Relaxed point defects in RuB (P-6m2)

Each is one defect in a periodic cell, named by the atoms that it adds and removes. Nearby atoms may have rearranged, and its site needn't be the most stable one. Unless it was free, the lattice is the bulk crystal's, which may come from another functional.

Pd in place of one Ru atom (B32PdRu31), relaxed in r2SCAN:
64
Lattice="-1.4285 7.4226 -5.689 -7.1424 -2.4742 -5.689 -7.1424 -2.4742 5.689" pbc="T T T"
B -8.57 1.658 -7.108
B -9.998 4.124 -7.119
B -7.146 4.126 -7.119
Ru -8.571 0.009 -5.689
Ru -5.708 0.012 -5.689
Ru -12.848 2.472 -5.689
Ru -9.998 2.478 -5.689
Ru -7.146 2.479 -5.689
Ru -5.719 4.949 -5.689
Ru -2.865 4.937 -5.689
B -12.85 -0.825 -4.267
B -10.003 -0.823 -4.272
B -11.424 1.644 -4.267
B -8.57 1.658 -4.271
B -5.714 1.66 -4.267
B -9.998 4.124 -4.259
B -7.146 4.126 -4.259
B -4.295 4.118 -4.267
B -7.141 -0.75 -4.242
B -14.221 1.613 -4.242
B -2.921 6.559 -4.242
Ru -7.143 -2.474 -2.875
Ru -12.851 -2.469 -2.845
Ru -10.005 -2.474 -2.845
Ru -14.284 -0.005 -2.845
Ru -11.426 -0.001 -2.843
Ru -8.574 0.005 -2.845
Ru -5.709 0.005 -2.844
Ru -2.863 0 -2.844
Ru -12.852 2.477 -2.845
Ru -10.001 2.467 -2.845
Ru -7.142 2.469 -2.844
Ru -4.283 2.473 -2.846
Ru -1.432 2.479 -2.844
Ru -2.859 4.941 -2.844
Ru -5.709 4.951 -2.844
B -11.422 -3.295 -1.417
B -14.284 -3.224 -1.447
B -12.856 -0.814 -1.422
B -9.997 -0.826 -1.421
B -7.142 -0.826 -1.43
B -4.292 -0.829 -1.418
B -11.437 1.644 -1.422
B -8.571 1.643 -1.417
B -5.707 1.649 -1.422
B -2.86 1.651 -1.417
B -10.064 4.085 -1.447
B -7.079 4.087 -1.447
B -4.282 4.118 -1.422
Ru -9.996 -2.476 0
Ru -7.144 -2.473 0
Ru -11.425 -0.001 0
Ru -8.568 -0.002 0
Ru -5.717 -0.003 0
Ru -2.865 -0.004 0
Pd 0 0 0
Ru -7.136 2.468 0
Ru -4.283 2.473 0
B -11.422 -3.295 1.417
B -9.997 -0.826 1.421
B -7.142 -0.826 1.43
B -4.292 -0.829 1.418
B -8.571 1.643 1.417
Ru -7.143 -2.474 2.875
